Relaxed structures from a DFT study of (2,4-dimethylpentadienyl)(ethylcyclopentadienyl)ruthenium adsorbed on amorphous SiO2 with 4.1 OH per nm²

They can include metastable forms and reference structures, such as a clean host or a free molecule. Learned potentials proposed many of the starting structures, and made any amorphous part.

A slab (C14H32O60RuSi29), relaxed in r2SCAN+rVV10 with the first 34 atoms held:
136
Lattice="12.0481 0 0 -0.1842 12.0409 0 0 0 35" pbc="T T F"
H 6.495 8.504 5
H 1.397 2.37 5.221
H 5.891 4.253 5.189
H 11.44 11.547 5.236
O 0.269 11.591 5.618
O 0.771 2.226 5.933
O 8.161 3.645 6.092
H 10.633 4.226 6.212
Si 6.606 3.958 6.436
Si 6.571 8.685 6.449
Si 0.771 0.764 6.654
O 7.192 10.182 6.744
H 2.94 4.14 6.884
Si 9.444 3.98 7.027
O 5.941 2.668 7.147
O 7.549 7.546 7.092
O 5.076 8.57 7.086
O 2.237 0.405 7.21
O 6.488 5.182 7.481
O 9.145 0.083 7.704
O 11.695 0.874 7.784
O 9.067 5.368 7.81
O 3.884 10.753 7.875
O 9.703 2.679 7.951
Si 7.654 6.183 7.968
Si 7.948 10.878 8
Si 3.326 0.06 8.346
Si 10.2 1.178 8.301
Si 4.285 9.267 8.312
O 8.806 9.659 8.647
O 2.967 8.441 8.835
O 6.863 11.426 9.101
O 5.329 9.28 9.562
O 2.308 11.819 9.685
Si 3.012 4.29 8.326
O 3.003 5.885 8.462
O 4.471 1.163 8.659
Si 5.364 2.515 8.667
O 4.381 3.745 8.989
O 1.799 3.572 9.129
O 7.32 6.417 9.536
Si 2.846 7.02 9.567
O 6.529 2.621 9.803
O 10.349 1.097 9.903
Si 9.193 9.471 10.217
O 1.394 6.806 10.261
O 11.725 3.28 10.547
O 10.678 9.993 10.515
Si 1.295 3.306 10.646
O 4.129 7.026 10.574
O 8.996 7.958 10.715
Si 7.104 11.491 10.705
O 9.037 3.182 10.778
Si 10.448 2.367 10.915
Si 4.96 8.396 10.909
O 7.96 0.862 11.042
Si 7.603 2.436 11.007
Si 7.655 7.076 10.967
Si 2.005 0.277 11.142
O 8.172 10.358 11.103
O 1.94 1.911 11.203
O 0.332 11.774 11.386
O 6.403 7.986 11.494
O 1.702 4.583 11.596
Si 1.172 6.125 11.72
O 5.86 11.323 11.726
Si 11.415 10.572 11.831
O 3.97 9.253 11.851
O 7.945 6.037 12.165
O 11.718 6.131 12.334
O 2.761 11.616 12.268
O 10.722 1.837 12.408
O 0.206 9.311 12.398
O 7.107 2.766 12.512
O 1.966 7.169 12.697
O 10.347 11.232 12.886
Si 3.366 10.27 12.956
Si 1.168 8.437 13.374
Si 5.949 11.275 13.376
Si 10.294 0.704 13.481
H 8.015 10.411 13.518
H 0.89 2.977 13.668
Si 8.271 6.422 13.724
O 9.733 7.145 13.748
O 8.743 0.989 13.818
Si 7.362 1.868 13.868
Si 11.224 6.549 13.85
O 2.284 9.483 13.884
O 7.126 10.261 13.863
O 4.568 10.676 13.94
O 6.221 0.727 13.953
H 2.817 4.844 14.051
H 7.037 8.277 14.145
C 1.734 2.9 14.338
O 7.141 7.346 14.39
O 0.176 7.708 14.436
C 2.765 3.871 14.517
O 8.405 5.06 14.609
O 11.228 0.792 14.794
O 11.141 5.242 14.803
H 9.324 4.892 14.89
H 7.562 3.706 15.055
H 1.522 0.842 15.218
H 11.429 1.651 15.182
C 2.076 1.766 15.152
O 7.247 2.785 15.172
H 11.921 4.832 15.25
C 3.724 3.345 15.426
C 3.308 2.036 15.819
H 4.619 3.849 15.758
H 4.621 0.41 16.029
Ru 1.727 3.518 16.432
H 1.62 6.395 16.422
C 4.044 1.067 16.688
H 11.15 2.371 16.993
C 1.206 5.566 16.989
H 3.315 0.425 17.19
H 5.766 2.279 17.2
H 0.155 5.697 17.217
C 11.786 3.206 17.283
H 11.229 4.13 17.376
H 3.788 6.159 17.358
C 4.983 1.709 17.7
H 0.452 0.739 18.044
C 2.086 4.999 17.958
C 0.741 2.855 18.24
C 3.424 5.627 18.238
H 5.468 0.946 18.31
H 4.438 2.382 18.366
H 4.172 4.891 18.535
C 1.776 3.765 18.605
C 0.806 1.456 18.787
H 3.327 6.36 19.045
H 1.818 1.179 19.087
H 2.542 3.368 19.265
H 0.155 1.366 19.661

A slab (C14H32O60RuSi29), relaxed in r2SCAN+rVV10 with the first 34 atoms held:
136
Lattice="12.0481 0 0 -0.1842 12.0409 0 0 0 35" pbc="T T F"
H 6.495 8.504 5
H 1.397 2.37 5.221
H 5.891 4.253 5.189
H 11.44 11.547 5.236
O 0.269 11.591 5.618
O 0.771 2.226 5.933
O 8.161 3.645 6.092
H 10.633 4.226 6.212
Si 6.606 3.958 6.436
Si 6.571 8.685 6.449
Si 0.771 0.764 6.654
O 7.192 10.182 6.744
H 2.94 4.14 6.884
Si 9.444 3.98 7.027
O 5.941 2.668 7.147
O 7.549 7.546 7.092
O 5.076 8.57 7.086
O 2.237 0.405 7.21
O 6.488 5.182 7.481
O 9.145 0.083 7.704
O 11.695 0.874 7.784
O 9.067 5.368 7.81
O 3.884 10.753 7.875
O 9.703 2.679 7.951
Si 7.654 6.183 7.968
Si 7.948 10.878 8
Si 3.326 0.06 8.346
Si 10.2 1.178 8.301
Si 4.285 9.267 8.312
O 8.806 9.659 8.647
O 2.967 8.441 8.835
O 6.863 11.426 9.101
O 5.329 9.28 9.562
O 2.308 11.819 9.685
Si 3.012 4.291 8.325
O 3.009 5.887 8.458
O 4.472 1.163 8.659
Si 5.364 2.515 8.667
O 4.378 3.743 8.989
O 1.795 3.58 9.129
O 7.321 6.418 9.536
Si 2.849 7.019 9.566
O 6.529 2.626 9.802
O 10.35 1.098 9.903
Si 9.194 9.472 10.217
O 1.398 6.8 10.259
O 10.679 9.994 10.514
Si 1.295 3.306 10.647
O 11.725 3.279 10.552
O 4.132 7.025 10.573
O 8.997 7.959 10.716
Si 7.105 11.491 10.705
O 9.037 3.182 10.783
Si 10.447 2.365 10.918
Si 4.961 8.396 10.909
O 7.961 0.864 11.034
Si 7.602 2.436 11.006
Si 7.657 7.076 10.967
Si 2.007 0.276 11.142
O 8.174 10.36 11.104
O 1.942 1.91 11.196
O 0.334 11.773 11.388
O 6.404 7.986 11.495
O 1.703 4.579 11.602
Si 1.176 6.123 11.72
O 5.862 11.326 11.729
O 3.97 9.252 11.849
Si 11.419 10.569 11.831
O 7.948 6.038 12.165
O 11.72 6.133 12.329
O 2.764 11.615 12.267
O 10.722 1.833 12.411
O 0.211 9.306 12.392
O 7.101 2.76 12.511
O 1.97 7.166 12.697
O 10.353 11.225 12.889
Si 3.365 10.269 12.955
Si 1.171 8.434 13.372
Si 5.948 11.275 13.379
Si 10.289 0.697 13.48
H 8.016 10.419 13.535
H 0.92 2.841 13.638
Si 8.275 6.419 13.725
O 8.73 0.965 13.796
Si 11.229 6.545 13.847
O 9.738 7.137 13.753
Si 7.36 1.859 13.865
H 2.924 4.638 13.94
O 2.284 9.482 13.883
O 7.125 10.26 13.867
O 4.568 10.67 13.939
O 6.212 0.727 13.96
H 7.038 8.271 14.147
C 1.765 2.753 14.303
C 2.839 3.686 14.44
O 7.146 7.341 14.393
O 0.178 7.707 14.433
O 8.409 5.054 14.607
O 11.201 0.792 14.806
O 11.156 5.232 14.795
H 9.328 4.885 14.887
H 7.58 3.699 15.05
C 2.07 1.634 15.152
H 11.424 1.653 15.18
O 7.27 2.776 15.17
H 11.945 4.808 15.208
H 1.479 0.736 15.256
C 3.784 3.151 15.357
H 4.702 3.628 15.665
C 3.319 1.875 15.799
H 4.56 0.199 16.055
H 1.786 6.316 16.253
Ru 1.806 3.439 16.374
C 4.024 0.908 16.695
C 1.357 5.522 16.86
H 11.211 2.392 17.022
H 5.801 2.07 17.135
H 0.318 5.698 17.107
H 3.969 6.033 17.143
H 3.275 0.319 17.232
C 11.873 3.22 17.27
H 11.343 4.161 17.34
C 5.007 1.546 17.667
C 2.241 4.965 17.831
H 0.482 0.764 18.117
C 3.605 5.559 18.055
C 0.836 2.877 18.223
H 5.473 0.784 18.294
H 4.501 2.261 18.32
H 4.334 4.813 18.374
C 1.904 3.768 18.533
C 0.871 1.499 18.824
H 3.551 6.335 18.825
H 1.88 1.204 19.116
H 2.671 3.373 19.194
H 0.235 1.464 19.713

A slab (C14H32O60RuSi29), relaxed in r2SCAN+rVV10 with the first 34 atoms held:
136
Lattice="12.0481 0 0 -0.1842 12.0409 0 0 0 35" pbc="T T F"
H 6.495 8.504 5
H 1.397 2.37 5.221
H 5.891 4.253 5.189
H 11.44 11.547 5.236
O 0.269 11.591 5.618
O 0.771 2.226 5.933
O 8.161 3.645 6.092
H 10.633 4.226 6.212
Si 6.606 3.958 6.436
Si 6.571 8.685 6.449
Si 0.771 0.764 6.654
O 7.192 10.182 6.744
H 2.94 4.14 6.884
Si 9.444 3.98 7.027
O 5.941 2.668 7.147
O 7.549 7.546 7.092
O 5.076 8.57 7.086
O 2.237 0.405 7.21
O 6.488 5.182 7.481
O 9.145 0.083 7.704
O 11.695 0.874 7.784
O 9.067 5.368 7.81
O 3.884 10.753 7.875
O 9.703 2.679 7.951
Si 7.654 6.183 7.968
Si 7.948 10.878 8
Si 3.326 0.06 8.346
Si 10.2 1.178 8.301
Si 4.285 9.267 8.312
O 8.806 9.659 8.647
O 2.967 8.441 8.835
O 6.863 11.426 9.101
O 5.329 9.28 9.562
O 2.308 11.819 9.685
Si 3.015 4.287 8.327
O 2.999 5.882 8.469
O 4.471 1.164 8.659
Si 5.367 2.514 8.67
O 4.386 3.747 8.989
O 1.805 3.559 9.127
O 7.316 6.413 9.535
Si 2.84 7.022 9.569
O 6.528 2.616 9.812
O 10.351 1.094 9.902
Si 9.193 9.466 10.216
O 1.383 6.811 10.257
O 11.726 3.28 10.539
O 10.681 9.981 10.508
Si 1.295 3.304 10.644
O 4.121 7.029 10.579
O 8.993 7.953 10.71
Si 7.107 11.49 10.706
O 9.04 3.181 10.773
Si 10.451 2.366 10.91
Si 4.957 8.398 10.909
O 7.969 0.859 11.045
Si 7.609 2.432 11.013
Si 7.65 7.075 10.966
Si 2.004 0.276 11.142
O 8.172 10.354 11.102
O 1.934 1.911 11.213
O 0.331 11.769 11.377
O 6.4 7.987 11.491
O 1.698 4.587 11.585
Si 1.163 6.127 11.715
O 5.864 11.331 11.73
Si 11.418 10.565 11.821
O 3.973 9.258 11.853
O 7.935 6.042 12.17
O 11.717 6.127 12.349
O 2.758 11.618 12.271
O 10.731 1.836 12.402
O 0.213 9.309 12.394
O 7.135 2.76 12.525
O 1.963 7.175 12.686
O 10.345 11.221 12.87
Si 3.371 10.275 12.959
Si 1.173 8.441 13.373
Si 5.956 11.283 13.381
Si 10.324 0.693 13.474
H 8.022 10.418 13.522
Si 8.263 6.458 13.722
O 9.725 7.185 13.72
O 8.782 0.986 13.846
H 0.718 2.917 13.798
Si 7.398 1.865 13.883
Si 11.207 6.573 13.853
O 2.291 9.483 13.886
O 7.132 10.26 13.859
O 4.572 10.688 13.941
O 6.253 0.729 13.964
H 7.047 8.332 14.122
H 2.094 5.207 14.174
O 7.14 7.4 14.372
O 0.182 7.714 14.438
C 1.564 3.048 14.457
H 4.03 6.565 14.455
C 2.293 4.256 14.641
O 8.384 5.112 14.632
O 11.315 0.756 14.749
O 11.08 5.289 14.827
H 9.308 4.95 14.911
H 7.586 3.714 15.064
H 11.514 1.609 15.154
O 7.291 2.787 15.184
H 1.878 1.007 15.327
C 2.182 2.041 15.263
H 5.359 4.686 15.345
H 11.817 4.896 15.365
C 3.372 4.019 15.544
C 4.126 6.437 15.536
C 3.285 2.645 15.937
C 4.457 4.991 15.888
H 4.919 7.104 15.869
H 3.185 6.755 15.991
H 3.975 2.142 16.599
Ru 1.415 3.648 16.575
H 10.802 2.388 16.693
H 4.711 4.897 16.947
H 1.179 6.469 17.059
C 11.407 3.149 17.184
H 10.831 4.04 17.393
C 0.746 5.542 17.428
H 0.028 0.589 17.544
H 11.72 5.603 17.539
C 0.295 2.637 18.129
H 3.207 6.2 18.255
C 0.369 1.161 18.407
C 1.548 4.84 18.379
H 1.38 0.842 18.662
C 1.258 3.49 18.743
C 2.797 5.459 18.94
H 11.758 0.909 19.244
H 3.566 4.716 19.157
H 1.989 3.003 19.383
H 2.557 5.978 19.873

A slab (C14H32O60RuSi29), relaxed in r2SCAN+rVV10 with the first 34 atoms held:
136
Lattice="12.0481 0 0 -0.1842 12.0409 0 0 0 35" pbc="T T F"
H 6.495 8.504 5
H 1.397 2.37 5.221
H 5.891 4.253 5.189
H 11.44 11.547 5.236
O 0.269 11.591 5.618
O 0.771 2.226 5.933
O 8.161 3.645 6.092
H 10.633 4.226 6.212
Si 6.606 3.958 6.436
Si 6.571 8.685 6.449
Si 0.771 0.764 6.654
O 7.192 10.182 6.744
H 2.94 4.14 6.884
Si 9.444 3.98 7.027
O 5.941 2.668 7.147
O 7.549 7.546 7.092
O 5.076 8.57 7.086
O 2.237 0.405 7.21
O 6.488 5.182 7.481
O 9.145 0.083 7.704
O 11.695 0.874 7.784
O 9.067 5.368 7.81
O 3.884 10.753 7.875
O 9.703 2.679 7.951
Si 7.654 6.183 7.968
Si 7.948 10.878 8
Si 3.326 0.06 8.346
Si 10.2 1.178 8.301
Si 4.285 9.267 8.312
O 8.806 9.659 8.647
O 2.967 8.441 8.835
O 6.863 11.426 9.101
O 5.329 9.28 9.562
O 2.308 11.819 9.685
Si 3.012 4.29 8.326
O 3.003 5.885 8.462
O 4.472 1.163 8.659
Si 5.364 2.515 8.667
O 4.38 3.745 8.989
O 1.797 3.573 9.128
O 7.32 6.417 9.536
Si 2.847 7.02 9.567
O 6.529 2.623 9.803
O 10.35 1.097 9.903
Si 9.194 9.471 10.217
O 1.395 6.806 10.261
O 11.725 3.28 10.55
O 10.679 9.992 10.514
Si 1.295 3.305 10.646
O 4.13 7.025 10.573
O 8.997 7.958 10.715
Si 7.105 11.491 10.705
O 9.037 3.182 10.78
Si 10.447 2.366 10.916
Si 4.96 8.396 10.909
O 7.96 0.863 11.038
Si 7.603 2.436 11.007
Si 7.655 7.076 10.967
Si 2.006 0.276 11.143
O 8.173 10.359 11.103
O 1.94 1.91 11.202
O 0.333 11.771 11.388
O 6.403 7.986 11.494
O 1.703 4.582 11.596
Si 1.173 6.124 11.72
O 5.861 11.324 11.727
Si 11.416 10.57 11.831
O 3.97 9.252 11.85
O 7.946 6.038 12.165
O 11.72 6.13 12.334
O 2.763 11.616 12.268
O 10.722 1.835 12.409
O 0.206 9.307 12.397
O 7.106 2.763 12.512
O 1.968 7.167 12.697
O 10.348 11.227 12.885
Si 3.366 10.269 12.956
Si 1.169 8.435 13.374
Si 5.949 11.275 13.377
Si 10.292 0.7 13.479
H 8.016 10.416 13.527
H 0.89 2.942 13.655
Si 8.272 6.423 13.725
O 9.735 7.143 13.749
O 8.738 0.977 13.809
Si 7.362 1.864 13.867
Si 11.225 6.547 13.85
O 2.284 9.483 13.883
O 7.126 10.261 13.865
O 4.568 10.674 13.94
O 6.218 0.727 13.955
H 2.813 4.81 14.043
H 7.038 8.278 14.145
C 1.732 2.865 14.327
O 7.143 7.347 14.39
O 0.178 7.706 14.437
C 2.762 3.837 14.509
O 8.404 5.06 14.609
O 11.221 0.788 14.795
O 11.142 5.239 14.802
H 9.323 4.891 14.89
C 2.073 1.732 15.142
H 7.567 3.704 15.053
H 1.52 0.807 15.206
H 11.437 1.648 15.175
O 7.256 2.78 15.172
H 11.921 4.822 15.244
C 3.717 3.313 15.421
C 3.301 2.004 15.814
H 4.61 3.818 15.757
H 4.614 0.377 16.026
Ru 1.719 3.483 16.422
H 1.643 6.361 16.433
C 4.038 1.036 16.685
H 11.12 2.365 16.962
C 1.216 5.532 16.992
H 3.308 0.395 17.188
H 5.758 2.252 17.193
H 0.166 5.674 17.214
C 11.767 3.189 17.26
H 11.223 4.119 17.358
H 3.806 6.084 17.372
C 4.978 1.678 17.695
H 0.398 0.706 18.002
C 2.084 4.948 17.961
C 0.713 2.817 18.218
C 3.428 5.558 18.25
H 5.468 0.915 18.301
H 4.434 2.347 18.364
C 1.757 3.711 18.596
H 4.166 4.813 18.553
C 0.759 1.412 18.752
H 1.766 1.119 19.051
H 3.337 6.295 19.054
H 2.515 3.3 19.256
H 0.105 1.323 19.625
